Relaxed structures from a DFT study of these cases:
- the reaction Zn(CO)2* + 2 Cl* → Zn vacancy + ZnCl2(CO)2(g) at a top Zn atom (originally bonded to 4 Cl) on δ-ZnCl2(100)
- the reaction Zn* + 2 Cl* → Zn vacancy + ZnCl2(g) at a top Zn atom (originally bonded to 4 Cl) on δ-ZnCl2(100)
- the reaction Zn* + 2 Cl* + 2 CO(g) → Zn vacancy + ZnCl2(CO)2(g) at a top Zn atom (originally bonded to 4 Cl) on δ-ZnCl2(100)
- the vacancy left by removing a top Zn atom (originally bonded to 4 Cl) and 2 Cl on δ-ZnCl2(100)
- the etch reaction ZnCl2(s) + 2 CO(g) → ZnCl2(CO)2(g) of bulk ZnCl2 (Pna21)
- a top Zn atom (originally bonded to 4 Cl) carrying 2 CO on δ-ZnCl2(100)

They can include metastable forms and reference structures, such as a clean host or a free molecule. Learned potentials proposed many of the starting structures, and made any amorphous part.

A slab (C2Cl48O2Zn24), relaxed in r2SCAN+rVV10 with the first 25 atoms held:
76
Lattice="14.2558 0 0 6.3256 12.7756 0 0 0 30" pbc="T T F"
Cl 6.195 4.799 6
Cl 2.006 2.344 6.452
Cl 12.91 4.214 7.251
Cl 17.442 6.959 7.283
Cl 15.6 10.086 7.442
Zn 5.166 5.854 7.519
Cl 10.482 6.869 7.508
Cl 8.412 10.094 7.647
Cl 7.174 0.684 7.755
Zn 14.795 3.113 7.762
Cl 14.066 0.387 8.644
Zn 17.054 8.763 8.643
Zn 15.07 12.024 8.582
Zn 12.102 5.801 8.713
Zn 9.831 8.683 8.748
Cl 10.554 0.621 8.873
Cl 4.771 3.65 9.021
Cl 8.427 3.988 9.052
Cl 6.236 7.026 9.148
Cl 18.858 10.069 9.106
Zn 7.963 11.846 9.054
Zn 6.776 2.445 9.185
Cl 13.71 7.322 9.242
Cl 11.514 10.148 9.256
Cl 3.399 0.429 9.473
Zn 18.566 12.201 9.758
Cl 15.346 3.559 9.908
Zn 3.093 2.539 10.244
Zn 7.912 5.894 10.191
Zn 13.278 9.254 10.359
Cl 11.417 4.644 10.552
Cl 16.67 7.626 10.592
Cl 14.76 10.992 10.6
Cl 9.331 7.595 10.711
Cl 7.613 10.765 11.03
Cl 6.252 1.242 11.06
Cl 18.77 12.456 12.007
Cl 7.117 5.043 12.153
Cl 5.64 8.394 12.219
Cl 9.379 1.92 12.273
Cl 14.451 5.872 12.324
Cl 3.401 2.955 12.473
Cl 12.608 9.214 12.521
Zn 12.377 5.007 12.582
Zn 17.682 8.093 12.557
Zn 8.505 11.419 12.998
Zn 7.308 1.365 13.068
Cl 10.647 12.142 13.099
Cl 12.644 2.956 13.494
Cl 16.531 9.821 13.468
Cl 0.983 0.345 13.897
Zn 18.132 11.359 13.922
Cl 3.447 6.308 13.97
Cl 11.203 6.373 13.963
Zn 10.613 2.193 14.137
Cl 8.685 9.398 14.077
Cl 13.774 12.199 14.218
Zn 7.666 4.677 14.337
Zn 15.547 5.713 14.312
Zn 6.588 8.516 14.262
Zn 2.428 2.083 14.361
Zn 12.711 8.018 14.43
Cl 6.356 2.813 14.548
Cl 5.391 10.231 15.248
Zn 11.545 11.686 15.155
Cl 10.992 0.254 15.272
Cl 9.544 3.831 15.35
Cl 15.412 3.749 15.355
Cl 6.933 6.573 15.425
Cl 14.531 7.328 15.566
Cl 11.918 9.543 15.953
Cl 3.698 1.52 16.078
C 9.55 11.472 16.302
C 6.033 0.015 16.795
O 8.693 11.299 17.009
O 6.605 0.583 17.576

A slab (C2Cl48O2Zn24), relaxed in r2SCAN+rVV10 with the first 25 atoms held:
76
Lattice="14.2558 0 0 6.3256 12.7756 0 0 0 30" pbc="T T F"
Cl 6.195 4.799 6
Cl 2.006 2.344 6.452
Cl 12.91 4.214 7.251
Cl 17.442 6.959 7.283
Cl 15.6 10.086 7.442
Zn 5.166 5.854 7.519
Cl 10.482 6.869 7.508
Cl 8.412 10.094 7.647
Cl 7.174 0.684 7.755
Zn 14.795 3.113 7.762
Cl 14.066 0.387 8.644
Zn 17.054 8.763 8.643
Zn 15.07 12.024 8.582
Zn 12.102 5.801 8.713
Zn 9.831 8.683 8.748
Cl 10.554 0.621 8.873
Cl 4.771 3.65 9.021
Cl 8.427 3.988 9.052
Cl 6.236 7.026 9.148
Cl 18.858 10.069 9.106
Zn 7.963 11.846 9.054
Zn 6.776 2.445 9.185
Cl 13.71 7.322 9.242
Cl 11.514 10.148 9.256
Cl 3.399 0.429 9.473
Zn 18.564 12.199 9.748
Cl 15.267 3.518 9.905
Zn 3.058 2.559 10.117
Zn 7.889 5.878 10.218
Zn 13.262 9.243 10.388
Cl 11.478 4.641 10.59
Cl 16.695 7.599 10.594
Cl 14.739 10.999 10.586
Cl 9.317 7.584 10.711
Cl 6.236 1.26 11.075
Cl 7.71 10.837 11.095
Cl 18.642 12.558 11.981
Cl 3.401 3.314 12.241
Cl 7.032 5.028 12.162
Cl 5.672 8.454 12.22
Cl 9.313 2.101 12.353
Cl 14.546 5.692 12.402
Zn 17.713 8.11 12.547
Zn 12.382 5.043 12.644
Cl 12.821 9.145 12.604
Zn 7.234 1.475 13.109
Zn 8.443 11.6 13.112
Cl 16.521 9.859 13.375
Cl 3.963 0.122 13.518
Cl 0.72 0.513 13.797
Zn 2.494 1.946 13.793
Cl 12.591 3.085 13.78
Cl 11.142 6.444 13.925
Zn 18.069 11.438 13.901
Cl 13.839 12.174 13.972
Cl 3.468 6.434 14.083
Cl 8.681 9.641 14.234
Zn 10.518 2.283 14.252
Zn 6.615 8.662 14.263
Zn 7.529 4.723 14.375
Zn 15.661 5.515 14.375
Cl 6.19 2.831 14.607
Zn 12.714 7.978 14.566
Cl 5.32 10.319 15.229
Cl 10.882 0.28 15.282
Cl 1.849 3.502 15.362
Cl 9.385 3.904 15.431
Cl 6.923 6.689 15.403
Cl 14.412 6.929 15.68
Cl 12.02 9.571 16.028
Zn 13.292 11.533 16.105
C 15.318 10.225 16.396
C 11.348 12.757 16.456
O 16.242 9.867 16.926
O 4.248 0.62 16.963
Cl 14.019 12.549 17.884

A slab (C2Cl48O2Zn24), relaxed in r2SCAN+rVV10 with the first 25 atoms held:
76
Lattice="14.2558 0 0 6.3256 12.7756 0 0 0 30" pbc="T T F"
Cl 6.195 4.799 6
Cl 2.006 2.344 6.452
Cl 12.91 4.214 7.251
Cl 17.442 6.959 7.283
Cl 15.6 10.086 7.442
Zn 5.166 5.854 7.519
Cl 10.482 6.869 7.508
Cl 8.412 10.094 7.647
Cl 7.174 0.684 7.755
Zn 14.795 3.113 7.762
Cl 14.066 0.387 8.644
Zn 17.054 8.763 8.643
Zn 15.07 12.024 8.582
Zn 12.102 5.801 8.713
Zn 9.831 8.683 8.748
Cl 10.554 0.621 8.873
Cl 4.771 3.65 9.021
Cl 8.427 3.988 9.052
Cl 6.236 7.026 9.148
Cl 18.858 10.069 9.106
Zn 7.963 11.846 9.054
Zn 6.776 2.445 9.185
Cl 13.71 7.322 9.242
Cl 11.514 10.148 9.256
Cl 3.399 0.429 9.473
Cl 15.594 4.025 9.63
Zn 18.565 12.2 9.663
Zn 3.027 2.585 10.167
Zn 7.854 5.854 10.24
Zn 13.27 9.234 10.407
Cl 11.479 4.478 10.495
Cl 14.677 11.04 10.611
Cl 9.296 7.57 10.684
Cl 16.668 7.843 10.75
Cl 6.204 1.201 11.086
Cl 7.458 10.894 11.093
Cl 15.045 1.742 11.921
Cl 18.46 12.547 11.869
O 10.227 10.124 12.1
Cl 3.691 3.549 12.153
Cl 7.257 4.932 12.254
Cl 14.437 5.481 12.372
Zn 6.432 12.416 12.4
Zn 12.288 4.769 12.597
Cl 9.196 1.6 12.683
Zn 17.689 8.323 12.737
Cl 5.694 8.528 12.716
Cl 13.345 8.897 12.706
C 10.565 10.379 13.137
Zn 6.982 1.335 13.205
Zn 2.434 2.253 13.486
Cl 10.988 6.329 13.65
Cl 16.77 10.189 13.659
Cl 3.386 0.276 13.793
Cl 12.422 2.905 13.884
Cl 17.474 6.544 14.178
Zn 15.518 5.448 14.361
Cl 13.273 12.123 14.407
Zn 10.407 2.057 14.533
Zn 7.455 4.594 14.518
Zn 12.631 7.629 14.491
Cl 6.21 12.099 14.609
Cl 6.05 2.768 14.677
Zn 6.508 8.476 14.883
Zn 11.37 11.022 14.899
Cl 8.554 9.305 14.957
Zn 18.363 11.197 14.956
Cl 15.901 3.384 15.256
Cl 9.33 3.795 15.571
Cl 6.604 6.299 15.708
Cl 10.828 0.213 15.824
Cl 14.092 6.487 15.789
Cl 12.016 9.168 16.059
Cl 4.876 9.432 16.221
C 10.054 11.745 16.328
O 9.362 12.13 17.121
